Relaxed structures from a DFT study of these cases:
- the etch reaction Mo(s) + 3 HCOOH(g) → Mo(HCOO)3(g) + 1.5 H2(g) of bulk Mo (Im-3m)
- the added Mo atom (originally bonded to 4 Mo) carrying 2 HCOO on Mo(110) with an adatom
- the added Mo atom (originally bonded to 4 Mo) carrying 3 HCOO on Mo(110) with an adatom
- the reaction Mo(HCOO)2* + HCOOH(g) → Mo(HCOO)3* + 0.5 H2(g) at the added Mo atom (originally bonded to 4 Mo) on Mo(110) with an adatom
- the reaction Mo(HCOO)3* → Mo(HCOO)3(g) at the added Mo atom (originally bonded to 4 Mo) on Mo(110) with an adatom
- the reaction Mo* + 3 HCOOH(g) → Mo(HCOO)3(g) + 1.5 H2(g) at the added Mo atom (originally bonded to 4 Mo) on Mo(110) with an adatom

They can include metastable forms and reference structures, such as a clean host or a free molecule. Learned potentials proposed many of the starting structures, and made any amorphous part.

A slab (3 C, 3 H, 76 Mo and 6 O atoms, net moment 0.9 μB), relaxed in r2SCAN+rVV10 with the first 25 atoms held:
88
Lattice="15.7201 0 0 7.8601 11.1158 0 0 0 25" pbc="T T F"
Mo 0 0 6
Mo 3.144 0 6
Mo 6.288 0 6
Mo 9.432 0 6
Mo 12.576 0 6
Mo 1.572 2.223 6
Mo 4.716 2.223 6
Mo 7.86 2.223 6
Mo 11.004 2.223 6
Mo 14.148 2.223 6
Mo 3.144 4.446 6
Mo 6.288 4.446 6
Mo 9.432 4.446 6
Mo 12.576 4.446 6
Mo 15.72 4.446 6
Mo 4.716 6.67 6
Mo 7.86 6.67 6
Mo 11.004 6.67 6
Mo 14.148 6.67 6
Mo 17.292 6.67 6
Mo 6.288 8.893 6
Mo 9.432 8.893 6
Mo 12.576 8.893 6
Mo 15.72 8.893 6
Mo 18.864 8.893 6
Mo 1.574 0.003 8.127
Mo 4.725 0.003 8.132
Mo 7.858 -0.001 8.143
Mo 11.001 0.008 8.139
Mo 14.148 0.01 8.136
Mo 6.294 2.213 8.144
Mo 12.584 2.209 8.128
Mo 7.842 4.443 8.124
Mo 10.992 4.448 8.128
Mo 17.314 4.447 8.134
Mo 14.193 4.461 8.114
Mo 6.292 6.675 8.141
Mo 9.433 6.663 8.133
Mo 12.577 6.676 8.137
Mo 15.739 6.658 8.12
Mo 18.878 6.667 8.143
Mo 7.869 8.893 8.137
Mo 17.29 8.885 8.137
Mo 20.439 8.888 8.145
Mo 3.15 2.222 8.151
Mo 9.44 2.229 8.173
Mo 15.719 2.223 8.156
Mo 4.726 4.448 8.153
Mo 11.01 8.883 8.151
Mo 14.15 8.871 8.16
Mo 12.547 4.416 10.177
Mo 0.012 0.012 10.288
Mo 12.581 0.046 10.283
Mo 1.616 2.184 10.266
Mo 4.741 2.211 10.287
Mo 7.883 2.191 10.34
Mo 3.156 4.451 10.285
Mo 6.261 4.463 10.258
Mo 9.351 4.478 10.34
Mo 15.731 4.485 10.317
Mo 17.292 6.646 10.279
Mo 7.845 6.7 10.265
Mo 20.428 6.678 10.3
Mo 9.424 8.911 10.276
Mo 12.554 8.903 10.294
Mo 15.732 8.882 10.272
Mo 18.867 8.875 10.28
Mo 22.008 8.898 10.283
Mo 11.008 11.105 10.287
Mo 14.158 11.11 10.293
Mo 17.3 11.055 10.28
Mo 14.179 2.197 10.361
Mo 11.007 6.699 10.432
Mo 10.998 2.117 10.466
Mo 14.161 6.667 10.477
C 9.326 3.042 12.149
O 14.891 3.373 12.112
C 12.63 7.333 12.193
O 9.401 4.419 12.428
Mo 11.476 4.465 12.357
O 13.829 6.777 12.44
O 10.601 2.527 12.481
O 11.514 6.562 12.507
H 12.517 8.357 12.618
H 8.509 2.534 12.698
C 14.428 3.929 13.169
O 13.223 4.148 13.413
H 15.165 4.22 13.924

A slab (3 C, 3 H, 76 Mo and 6 O atoms), relaxed in r2SCAN+rVV10 with the first 25 atoms held:
88
Lattice="15.7201 0 0 7.8601 11.1158 0 0 0 25" pbc="T T F"
Mo 0 0 6
Mo 3.144 0 6
Mo 6.288 0 6
Mo 9.432 0 6
Mo 12.576 0 6
Mo 1.572 2.223 6
Mo 4.716 2.223 6
Mo 7.86 2.223 6
Mo 11.004 2.223 6
Mo 14.148 2.223 6
Mo 3.144 4.446 6
Mo 6.288 4.446 6
Mo 9.432 4.446 6
Mo 12.576 4.446 6
Mo 15.72 4.446 6
Mo 4.716 6.67 6
Mo 7.86 6.67 6
Mo 11.004 6.67 6
Mo 14.148 6.67 6
Mo 17.292 6.67 6
Mo 6.288 8.893 6
Mo 9.432 8.893 6
Mo 12.576 8.893 6
Mo 15.72 8.893 6
Mo 18.864 8.893 6
Mo 11 0.022 8.149
Mo 14.139 0.005 8.143
Mo 6.264 2.213 8.134
Mo 9.405 2.235 8.119
Mo 15.734 2.208 8.11
Mo 7.798 4.427 8.099
Mo 11.03 4.444 8.148
Mo 17.304 4.445 8.142
Mo 6.28 6.681 8.144
Mo 9.411 6.659 8.118
Mo 15.731 6.684 8.11
Mo 18.865 6.676 8.148
Mo 7.853 8.892 8.133
Mo 11.006 8.872 8.145
Mo 14.146 8.885 8.145
Mo 17.29 8.898 8.13
Mo 20.437 8.902 8.144
Mo 9.434 11.113 8.135
Mo 12.577 11.101 8.144
Mo 7.851 0.023 8.151
Mo 3.148 2.218 8.154
Mo 12.58 2.242 8.163
Mo 14.177 4.448 8.155
Mo 4.696 4.451 8.152
Mo 12.584 6.653 8.173
Mo 15.797 4.448 10.217
Mo 6.257 4.452 10.249
Mo 0.007 -0.001 10.283
Mo 9.432 0.01 10.258
Mo 12.57 0.028 10.335
Mo 1.584 2.209 10.274
Mo 4.696 2.206 10.277
Mo 14.213 2.187 10.325
Mo 9.33 4.445 10.257
Mo 3.16 4.453 10.293
Mo 7.816 6.708 10.282
Mo 14.207 6.698 10.337
Mo 17.303 6.692 10.27
Mo 20.427 6.684 10.3
Mo 9.423 8.876 10.272
Mo 15.727 8.886 10.282
Mo 18.869 8.917 10.281
Mo 22.001 8.918 10.294
Mo 11.005 11.08 10.276
Mo 14.133 11.081 10.273
Mo 10.95 2.192 10.409
Mo 10.92 6.721 10.422
Mo 12.563 8.863 10.354
Mo 7.833 2.201 10.457
Mo 12.69 4.43 10.484
O 13.366 2.976 12.057
O 13.336 5.929 12.06
C 12.418 1.979 12.156
C 12.377 6.912 12.177
Mo 10.538 4.444 12.26
O 11.164 2.459 12.492
O 11.126 6.362 12.506
O 7.789 2.234 12.559
H 12.703 1.165 12.834
H 12.636 7.698 12.894
C 8.269 2.785 13.577
O 9.193 3.645 13.616
H 7.832 2.504 14.543

A slab (3 C, 3 H, 76 Mo and 6 O atoms), relaxed in r2SCAN+rVV10 with the first 25 atoms held:
88
Lattice="15.7201 0 0 7.8601 11.1158 0 0 0 25" pbc="T T F"
Mo 0 0 6
Mo 3.144 0 6
Mo 6.288 0 6
Mo 9.432 0 6
Mo 12.576 0 6
Mo 1.572 2.223 6
Mo 4.716 2.223 6
Mo 7.86 2.223 6
Mo 11.004 2.223 6
Mo 14.148 2.223 6
Mo 3.144 4.446 6
Mo 6.288 4.446 6
Mo 9.432 4.446 6
Mo 12.576 4.446 6
Mo 15.72 4.446 6
Mo 4.716 6.67 6
Mo 7.86 6.67 6
Mo 11.004 6.67 6
Mo 14.148 6.67 6
Mo 17.292 6.67 6
Mo 6.288 8.893 6
Mo 9.432 8.893 6
Mo 12.576 8.893 6
Mo 15.72 8.893 6
Mo 18.864 8.893 6
Mo 7.855 0.01 8.136
Mo 14.139 0.005 8.146
Mo 9.406 2.225 8.114
Mo 15.735 2.207 8.113
Mo 7.794 4.441 8.094
Mo 11.033 4.445 8.139
Mo 17.303 4.446 8.143
Mo 9.413 6.67 8.105
Mo 15.732 6.684 8.109
Mo 18.863 6.674 8.148
Mo 7.848 8.892 8.132
Mo 11.008 8.877 8.142
Mo 14.143 8.887 8.147
Mo 17.294 8.895 8.133
Mo 20.436 8.902 8.147
Mo 9.433 11.114 8.132
Mo 12.581 11.102 8.134
Mo 11.005 0.02 8.15
Mo 3.149 2.218 8.153
Mo 6.278 2.223 8.164
Mo 12.583 2.24 8.171
Mo 14.179 4.449 8.157
Mo 4.692 4.454 8.155
Mo 6.276 6.667 8.155
Mo 12.586 6.653 8.174
Mo 15.791 4.445 10.221
Mo 9.388 4.471 10.208
Mo 9.412 0.039 10.284
Mo 12.554 0.018 10.343
Mo 15.721 0.006 10.285
Mo 1.573 2.206 10.272
Mo 4.674 2.181 10.268
Mo 7.806 2.181 10.345
Mo 14.203 2.19 10.335
Mo 3.157 4.455 10.294
Mo 6.275 4.489 10.348
Mo 4.72 6.659 10.312
Mo 7.836 6.703 10.282
Mo 14.21 6.696 10.34
Mo 17.303 6.69 10.27
Mo 9.427 8.882 10.271
Mo 12.567 8.874 10.346
Mo 15.723 8.89 10.276
Mo 18.867 8.919 10.276
Mo 22.002 8.915 10.291
Mo 11.001 11.074 10.283
Mo 14.131 11.092 10.288
Mo 10.928 2.167 10.429
Mo 10.925 6.746 10.425
Mo 12.669 4.427 10.492
O 13.328 2.972 12.062
O 7.139 3.282 12.131
O 13.339 5.925 12.06
C 12.366 1.991 12.181
Mo 10.539 4.466 12.242
C 12.387 6.916 12.179
O 11.118 2.499 12.519
O 11.134 6.377 12.512
H 12.644 1.182 12.866
H 12.655 7.7 12.895
C 7.669 3.794 13.178
O 8.89 3.826 13.441
H 6.969 4.233 13.899

A slab (3 C, 3 H, 76 Mo and 6 O atoms), relaxed in r2SCAN+rVV10 with the first 25 atoms held:
88
Lattice="15.7201 0 0 7.8601 11.1158 0 0 0 25" pbc="T T F"
Mo 0 0 6
Mo 3.144 0 6
Mo 6.288 0 6
Mo 9.432 0 6
Mo 12.576 0 6
Mo 1.572 2.223 6
Mo 4.716 2.223 6
Mo 7.86 2.223 6
Mo 11.004 2.223 6
Mo 14.148 2.223 6
Mo 3.144 4.446 6
Mo 6.288 4.446 6
Mo 9.432 4.446 6
Mo 12.576 4.446 6
Mo 15.72 4.446 6
Mo 4.716 6.67 6
Mo 7.86 6.67 6
Mo 11.004 6.67 6
Mo 14.148 6.67 6
Mo 17.292 6.67 6
Mo 6.288 8.893 6
Mo 9.432 8.893 6
Mo 12.576 8.893 6
Mo 15.72 8.893 6
Mo 18.864 8.893 6
Mo 1.568 0.001 8.143
Mo 14.145 -0.001 8.139
Mo 6.282 2.218 8.126
Mo 12.594 2.237 8.136
Mo 15.718 2.22 8.136
Mo 4.693 4.442 8.143
Mo 11.029 4.45 8.124
Mo 17.299 4.442 8.146
Mo 7.801 4.456 8.092
Mo 14.177 4.467 8.137
Mo 6.267 6.675 8.13
Mo 9.401 6.667 8.115
Mo 15.733 6.682 8.116
Mo 18.867 6.674 8.15
Mo 7.853 8.869 8.149
Mo 11.003 8.881 8.143
Mo 14.144 8.88 8.13
Mo 17.291 8.908 8.138
Mo 20.435 8.891 8.13
Mo 12.586 11.107 8.149
Mo 7.862 0.009 8.156
Mo 11.01 0.014 8.15
Mo 3.139 2.218 8.155
Mo 9.437 2.213 8.174
Mo 12.574 6.671 8.16
Mo 6.266 4.423 10.242
Mo 15.761 4.416 10.244
Mo 9.359 4.468 10.217
Mo 15.72 0.019 10.285
Mo 1.574 2.196 10.31
Mo 4.706 2.222 10.283
Mo 14.158 2.228 10.274
Mo 18.86 4.448 10.291
Mo 14.213 6.716 10.324
Mo 17.297 6.663 10.271
Mo 20.417 6.68 10.277
Mo 6.286 8.879 10.269
Mo 9.438 8.873 10.263
Mo 12.569 8.87 10.342
Mo 15.722 8.883 10.274
Mo 18.868 8.903 10.272
Mo 11 11.111 10.278
Mo 14.117 11.056 10.251
Mo 20.459 11.077 10.279
Mo 11.068 2.165 10.428
Mo 7.835 2.271 10.367
Mo 12.635 4.436 10.389
Mo 10.939 6.758 10.42
Mo 17.244 11.104 10.427
Mo 7.83 6.686 10.487
O 13.348 5.838 11.994
O 8.589 1.14 12.078
Mo 10.579 4.338 12.17
C 12.419 6.848 12.172
C 9.917 1.164 12.346
O 10.554 2.344 12.525
O 11.163 6.351 12.458
O 7.841 6.508 12.567
H 12.722 7.602 12.904
H 10.238 0.421 13.079
O 9.207 5.055 13.626
C 8.315 5.939 13.586
H 7.885 6.246 14.549

A slab (3 C, 3 H, 76 Mo and 6 O atoms), relaxed in r2SCAN+rVV10 with the first 25 atoms held:
88
Lattice="15.7201 0 0 7.8601 11.1158 0 0 0 25" pbc="T T F"
Mo 0 0 6
Mo 3.144 0 6
Mo 6.288 0 6
Mo 9.432 0 6
Mo 12.576 0 6
Mo 1.572 2.223 6
Mo 4.716 2.223 6
Mo 7.86 2.223 6
Mo 11.004 2.223 6
Mo 14.148 2.223 6
Mo 3.144 4.446 6
Mo 6.288 4.446 6
Mo 9.432 4.446 6
Mo 12.576 4.446 6
Mo 15.72 4.446 6
Mo 4.716 6.67 6
Mo 7.86 6.67 6
Mo 11.004 6.67 6
Mo 14.148 6.67 6
Mo 17.292 6.67 6
Mo 6.288 8.893 6
Mo 9.432 8.893 6
Mo 12.576 8.893 6
Mo 15.72 8.893 6
Mo 18.864 8.893 6
Mo 1.571 0.003 8.146
Mo 11.009 0.009 8.148
Mo 14.145 -0.001 8.138
Mo 6.277 2.23 8.136
Mo 12.597 2.238 8.136
Mo 15.719 2.221 8.136
Mo 4.691 4.44 8.146
Mo 7.797 4.442 8.087
Mo 11.033 4.449 8.116
Mo 17.3 4.442 8.146
Mo 14.18 4.467 8.141
Mo 9.404 6.675 8.112
Mo 15.735 6.683 8.12
Mo 7.859 8.884 8.133
Mo 11.007 8.882 8.144
Mo 14.144 8.88 8.132
Mo 17.291 8.908 8.137
Mo 20.438 8.891 8.119
Mo 7.857 0.007 8.154
Mo 3.139 2.221 8.154
Mo 9.438 2.203 8.16
Mo 6.281 6.665 8.162
Mo 12.577 6.672 8.167
Mo 18.869 6.675 8.15
Mo 12.584 11.106 8.151
Mo 9.404 4.445 10.172
Mo 15.758 4.419 10.248
Mo 14.112 11.055 10.248
Mo 15.719 0.011 10.279
Mo 1.579 2.201 10.305
Mo 4.716 2.244 10.291
Mo 14.158 2.23 10.275
Mo 3.145 4.444 10.291
Mo 14.209 6.711 10.331
Mo 17.289 6.667 10.269
Mo 20.394 6.702 10.264
Mo 9.418 8.848 10.285
Mo 6.283 8.877 10.285
Mo 12.553 8.874 10.35
Mo 15.718 8.877 10.275
Mo 18.864 8.914 10.281
Mo 10.994 11.108 10.274
Mo 20.462 11.068 10.267
Mo 11.078 2.158 10.433
Mo 7.847 2.271 10.36
Mo 6.302 4.385 10.354
Mo 12.628 4.437 10.396
Mo 7.803 6.705 10.358
Mo 10.92 6.774 10.442
Mo 17.25 11.104 10.426
O 13.322 5.847 11.999
O 8.576 1.144 12.073
O 7.165 5.557 12.125
Mo 10.582 4.32 12.152
C 12.375 6.838 12.193
C 9.905 1.148 12.344
O 10.554 2.323 12.523
O 11.128 6.311 12.483
H 12.669 7.589 12.93
H 10.213 0.405 13.082
C 7.672 4.983 13.166
O 8.877 4.882 13.438
H 6.932 4.564 13.86

A molecule (3 C, 3 H, 1 Mo and 6 O atoms, net moment 3 μB), relaxed in r2SCAN+rVV10:
13
pbc="F F F"
Mo 0 0.001 0
O -0.436 0.239 -2.084
C -0.669 -1.003 -2.173
O -0.556 -1.726 -1.139
H -0.964 -1.446 -3.131
O -1.895 -0.132 0.991
C -1.309 -0.498 2.053
O -0.046 -0.605 2.053
H -1.885 -0.718 2.958
O 2.057 0.377 -0.461
C 1.978 1.5 0.12
O 0.875 1.849 0.638
H 2.85 2.16 0.173
